Relaxed surfaces of BeC4V4 (I4/m)

Miller indices refer to the conventional cell with roughly a = 6.4 Å, c = 4.0 Å. A slab's termination, or an adsorbate's site, needn't be the most stable one. Unless it was free, the lattice is the bulk crystal's, which may come from another functional.

A (130) slab (5 Be, 20 C and 20 V atoms), relaxed in PBEsol:
45
Lattice="4.0403 0 0 2.0201 10.232 0 0 0 23.0451" pbc="T T F"
C 4.04 4.085 7.306
C 2.02 6.292 7.302
C 2.02 2.042 7.373
C 2.02 10.138 7.369
V 4.04 2.054 7.464
V 2.02 4.043 7.532
V 4.04 6.024 7.479
V 2.02 0.156 7.591
Be 2.02 8.209 7.686
V 2.02 6.185 9.323
C 2.02 4.047 9.426
C 2.02 0.025 9.481
Be 2.02 2.041 9.466
V 4.04 4.204 9.478
C 4.04 6.137 9.489
C 2.02 8.151 9.544
V 2.02 10.062 9.466
V 4.04 8.11 9.684
V 2.02 0.06 11.395
V 2.02 3.945 11.408
C 2.02 2.032 11.462
C 4.04 4.132 11.451
Be 4.04 6.139 11.523
C 4.04 0.014 11.583
C 4.04 8.146 11.594
V 2.02 8.334 11.637
V 4.04 1.987 11.65
V 4.04 4.169 13.361
C 2.02 4.127 13.501
Be 4.04 0.005 13.579
C 4.04 2.022 13.564
V 2.02 2.216 13.579
C 4.04 6.141 13.556
V 4.04 8.075 13.567
C 2.02 8.231 13.619
V 2.02 6.093 13.722
Be 2.02 4.069 15.36
V 4.04 1.891 15.454
V 2.02 8.236 15.513
V 4.04 6.254 15.566
V 4.04 10.225 15.581
C 4.04 0.004 15.672
C 2.02 2.14 15.676
C 2.02 5.987 15.743
C 4.04 8.194 15.74

A (100) slab (8 Be, 32 C and 32 V atoms), relaxed in PBEsol:
72
Lattice="4.0403 0 0 0 12.9426 0 0 0 27.5026" pbc="T T F"
Be 0 0.258 7.743
C 0 1.945 7.83
C 0 8.611 7.919
V 2.02 2.027 8.138
V 2.02 8.679 8.143
C 2.02 3.862 8.52
V 0 3.823 8.612
C 2.02 10.445 8.623
V 0 10.462 8.611
C 0 5.73 9.118
C 0 12.338 9.237
V 2.02 5.636 9.333
V 2.02 12.268 9.375
V 0 7.572 9.662
C 2.02 7.759 9.786
V 0 1.249 9.884
C 2.02 1.384 9.931
Be 2.02 3.221 10.532
Be 2.02 9.783 10.541
C 2.02 5.131 11.15
C 2.02 11.652 11.198
V 0 5.288 11.259
V 0 11.783 11.288
V 2.02 7.22 11.628
V 2.02 0.75 11.745
C 0 7.136 11.774
C 0 0.652 11.89
C 2.02 2.589 12.449
C 2.02 9.058 12.387
V 0 2.492 12.603
V 0 8.953 12.559
V 2.02 4.408 12.991
V 2.02 10.877 13.02
C 0 4.572 13.086
C 0 11.043 13.13
Be 0 6.465 13.745
Be 0 0.007 13.757
C 0 1.899 14.416
C 0 8.371 14.373
V 2.02 2.064 14.512
V 2.02 8.537 14.482
V 0 3.98 14.899
V 0 10.461 14.944
C 2.02 3.882 15.053
C 2.02 10.356 15.116
C 0 5.819 15.613
C 0 12.278 15.728
V 2.02 5.721 15.758
V 2.02 12.194 15.875
V 0 1.184 16.244
V 0 7.631 16.215
C 2.02 7.762 16.305
C 2.02 1.34 16.352
Be 2.02 3.25 16.971
Be 2.02 9.631 16.961
C 2.02 5.087 17.572
V 0 5.223 17.618
C 2.02 11.655 17.716
V 0 11.842 17.841
V 2.02 7.146 18.128
V 2.02 0.836 18.17
C 0 7.076 18.266
C 0 0.741 18.385
V 0 2.648 18.891
V 0 8.952 18.892
C 2.02 8.969 18.879
C 2.02 2.61 18.982
V 2.02 4.444 19.364
V 2.02 10.735 19.36
C 0 10.803 19.584
C 0 4.526 19.673
Be 0 6.213 19.76

A (110) slab (3 Be, 12 C and 12 V atoms), relaxed in PBEsol with the first 9 atoms held:
27
Lattice="4.0403 0 0 2.0201 4.5759 0 0 0 27.3975" pbc="T T F"
V 4.04 2.587 11.898
C 2.02 2.77 11.856
C 4.04 0.89 12.772
V 2.02 0.932 12.955
V 2.02 3.644 13.552
C 4.04 3.686 13.735
V 4.04 1.989 14.61
C 2.02 1.806 14.651
Be 2.02 0 15.542
C 4.04 2.548 7.227
V 2.02 2.481 7.423
C 2.02 0.82 8.214
V 4.04 0.847 8.423
V 4.04 3.545 8.912
C 2.02 3.572 9.096
C 4.04 1.732 10.093
V 2.02 1.923 10.077
Be 2.02 4.473 10.878
V 2.02 2.537 16.473
C 4.04 2.687 16.456
C 2.02 0.787 17.337
V 4.04 0.799 17.421
V 4.04 3.489 18.194
C 2.02 3.537 18.336
V 2.02 1.755 19.08
C 4.04 1.725 19.343
Be 4.04 0.071 19.645

A (001) slab (6 Be, 24 C and 24 V atoms), relaxed in PBEsol:
54
Lattice="6.4713 0 0 0 6.4713 0 0 0 24.6606" pbc="T T F"
C 1.976 0.697 7.186
C 5.774 1.976 7.186
C 0.697 4.495 7.186
C 4.495 5.774 7.186
Be 0 0 7.341
V 4.007 1.138 7.388
V 1.138 2.465 7.388
V 5.333 4.007 7.388
V 2.465 5.333 7.388
V 2.048 0.731 9.319
C 3.904 1.319 9.295
V 5.74 2.048 9.319
C 1.319 2.568 9.295
Be 3.236 3.236 9.28
C 5.152 3.904 9.295
V 0.731 4.423 9.319
C 2.568 5.152 9.295
V 4.423 5.74 9.319
Be 0 0 11.3
C 1.911 0.647 11.323
V 3.984 1.174 11.31
C 5.825 1.911 11.323
V 1.174 2.488 11.31
V 5.297 3.984 11.31
C 0.647 4.56 11.323
V 2.488 5.297 11.31
C 4.56 5.825 11.323
C 3.882 1.324 13.338
C 1.324 2.589 13.338
C 5.147 3.882 13.338
C 2.589 5.147 13.338
V 2.062 0.748 13.35
V 5.723 2.062 13.35
Be 3.236 3.236 13.36
V 0.748 4.41 13.35
V 4.41 5.723 13.35
V 3.967 1.187 15.342
V 1.187 2.504 15.342
V 5.284 3.967 15.342
V 2.504 5.284 15.342
Be 0 0 15.38
C 1.916 0.668 15.366
C 5.803 1.916 15.366
C 0.668 4.555 15.366
C 4.555 5.803 15.366
V 2.098 0.771 17.273
V 5.7 2.098 17.273
Be 3.236 3.236 17.32
V 0.771 4.374 17.273
V 4.374 5.7 17.273
C 3.933 1.26 17.475
C 1.26 2.538 17.475
C 5.212 3.933 17.475
C 2.538 5.212 17.475
